Relaxed point defects in BeZn2Cs2Te4 (Ibam)

Each is one defect in a periodic cell, named by the atoms that it adds and removes. Nearby atoms may have rearranged, and its site needn't be the most stable one. Unless it was free, the lattice is the bulk crystal's, which may come from another functional.

Cu in place of one Zn atom (Be6Cs12CuTe24Zn11, charge -1), relaxed in r2SCAN:
54
Lattice="0 12.3209 0 9.5385 6.1604 -7.7084 -9.5385 6.1604 -7.7084" pbc="T T T"
Te 1.38 13.765 -13.053
Te -1.382 10.814 -13.009
Te -1.784 16.984 -13.015
Te 1.828 20.017 -13.008
Zn -3.193 9.544 -11.562
Zn 3.204 9.543 -11.563
Be 0.008 12.356 -11.561
Zn 3.057 15.128 -11.578
Cu -0.031 15.595 -11.565
Be -3.164 18.477 -11.61
Zn 0.004 21.288 -11.559
Zn -3.033 15.146 -11.538
Be 3.166 18.466 -11.524
Te -5.015 10.797 -10.092
Te 1.398 10.811 -10.113
Te -1.378 13.751 -10.064
Te 4.959 13.831 -10.148
Te -4.54 16.997 -10.121
Te 1.779 16.968 -10.133
Te -1.822 20.012 -10.12
Te 4.577 20.004 -10.105
Cs 1.767 13.92 -7.779
Cs -1.394 16.898 -7.832
Cs 4.902 16.933 -7.758
Cs -4.945 7.719 -7.676
Cs 1.451 7.709 -7.733
Cs -1.765 10.736 -7.709
Cs 4.633 10.765 -7.667
Cs -4.58 13.882 -7.748
Cs 8.105 13.882 -7.694
Cs -7.768 16.906 -7.703
Cs 7.788 7.757 -7.64
Cs -8.14 10.737 -7.587
Te -4.516 4.64 -5.328
Te 1.806 4.667 -5.311
Te -1.794 7.661 -5.314
Te 4.597 7.683 -5.262
Te -4.982 10.827 -5.298
Te 1.39 10.815 -5.301
Te -1.356 13.837 -5.317
Te 4.966 13.852 -5.322
Zn 0.004 3.374 -3.852
Be -3.177 6.16 -3.861
Be 3.192 6.166 -3.852
Zn 0.005 8.957 -3.855
Zn -3.19 9.522 -3.863
Be 0.003 12.324 -3.858
Zn -3.158 15.118 -3.859
Zn 3.163 15.118 -3.861
Zn 3.202 9.53 -3.84
Te -1.799 4.659 -2.395
Te 1.802 7.663 -2.396
Te -1.376 10.816 -2.409
Te 1.364 13.831 -2.401

Cu in place of one Zn atom (Be6Cs12CuTe24Zn11, charge +1), relaxed in r2SCAN:
54
Lattice="0 12.3209 0 9.5385 6.1604 -7.7084 -9.5385 6.1604 -7.7084" pbc="T T T"
Te -1.378 10.668 -13.062
Te -1.813 17.079 -13.081
Te 1.82 19.967 -13.044
Te 1.099 13.932 -12.584
Zn -3.155 15.195 -11.778
Zn 3.213 9.473 -11.591
Be 0.004 11.919 -11.565
Cu 0.002 16.092 -11.565
Be -3.194 18.492 -11.565
Be 3.2 18.491 -11.566
Zn 0.003 21.141 -11.561
Zn -3.206 9.472 -11.533
Zn 3.159 15.211 -11.342
Te -1.086 13.93 -10.551
Te 4.624 19.971 -10.168
Te 1.387 10.671 -10.062
Te -4.936 10.86 -10.084
Te 4.987 13.811 -10.072
Te -4.471 16.871 -10.118
Te -1.818 19.966 -10.083
Te 1.812 17.089 -10.047
Cs -4.879 7.694 -7.813
Cs 8.101 13.873 -7.79
Cs -7.8 16.878 -7.762
Cs 7.744 7.729 -7.708
Cs -1.743 10.722 -7.657
Cs 4.613 10.742 -7.702
Cs -8.142 10.767 -7.739
Cs 1.807 13.898 -7.712
Cs -1.391 16.937 -7.688
Cs 4.925 16.91 -7.72
Cs 1.448 7.714 -7.633
Cs -4.645 13.865 -7.609
Te -1.341 13.844 -5.361
Te 1.824 4.646 -5.283
Te -4.593 4.705 -5.332
Te 4.559 7.642 -5.345
Te -1.806 7.664 -5.304
Te -5.061 10.712 -5.305
Te 1.401 10.829 -5.273
Te 4.928 13.816 -5.263
Zn -0.003 3.377 -3.853
Be -3.194 6.164 -3.865
Zn 0.002 8.962 -3.851
Zn -3.184 9.5 -3.863
Zn 3.19 9.494 -3.851
Be 0.007 12.333 -3.853
Zn -3.157 15.134 -3.916
Be 3.197 6.155 -3.845
Zn 3.171 15.137 -3.81
Te -1.826 4.643 -2.423
Te 1.811 7.66 -2.407
Te -1.4 10.832 -2.437
Te 1.355 13.84 -2.361

Cu in place of one Zn atom (Be6Cs12CuTe24Zn11, atomic moments summing to 0.7 μB), relaxed in r2SCAN:
54
Lattice="0 12.3209 0 9.5385 6.1604 -7.7084 -9.5385 6.1604 -7.7084" pbc="T T T"
Te 1.364 13.773 -13.053
Te -1.37 10.829 -13.009
Te -1.692 17.036 -12.974
Te 1.788 20.009 -13.049
Zn -3.166 9.544 -11.562
Zn 3.167 9.516 -11.563
Be 0.03 12.335 -11.552
Zn 3.073 15.124 -11.576
Cu -0.1 15.522 -11.584
Be -3.141 18.501 -11.568
Be 3.101 18.459 -11.596
Zn 0.003 21.293 -11.559
Zn -3.009 15.169 -11.522
Te 1.659 16.957 -10.205
Te -4.974 10.809 -10.097
Te 1.393 10.807 -10.098
Te 4.93 13.838 -10.131
Te -4.507 16.988 -10.121
Te -1.801 20.017 -10.096
Te 4.511 19.952 -10.112
Te -1.352 13.747 -10.048
Cs 8.121 13.911 -7.754
Cs -4.937 7.714 -7.69
Cs 1.438 7.723 -7.689
Cs 7.799 7.746 -7.7
Cs -8.113 10.74 -7.679
Cs -1.768 10.725 -7.66
Cs 4.622 10.759 -7.695
Cs -4.593 13.887 -7.722
Cs 1.776 13.907 -7.712
Cs -7.763 16.917 -7.732
Cs -1.425 16.911 -7.73
Cs 4.927 16.931 -7.727
Te -4.557 4.637 -5.306
Te 1.845 4.673 -5.31
Te -1.822 7.671 -5.288
Te 4.662 7.699 -5.26
Te -5.02 10.809 -5.311
Te 1.397 10.812 -5.299
Te 5.015 13.837 -5.326
Te -1.365 13.851 -5.303
Zn 0.013 3.392 -3.857
Be -3.205 6.155 -3.85
Zn 0.008 8.957 -3.854
Zn 3.224 9.538 -3.857
Be 0.007 12.329 -3.865
Zn -3.207 15.091 -3.855
Zn 3.2 15.113 -3.871
Be 3.239 6.183 -3.843
Zn -3.216 9.534 -3.849
Te -1.833 4.633 -2.397
Te 1.835 7.682 -2.408
Te -1.381 10.822 -2.426
Te 1.383 13.841 -2.423
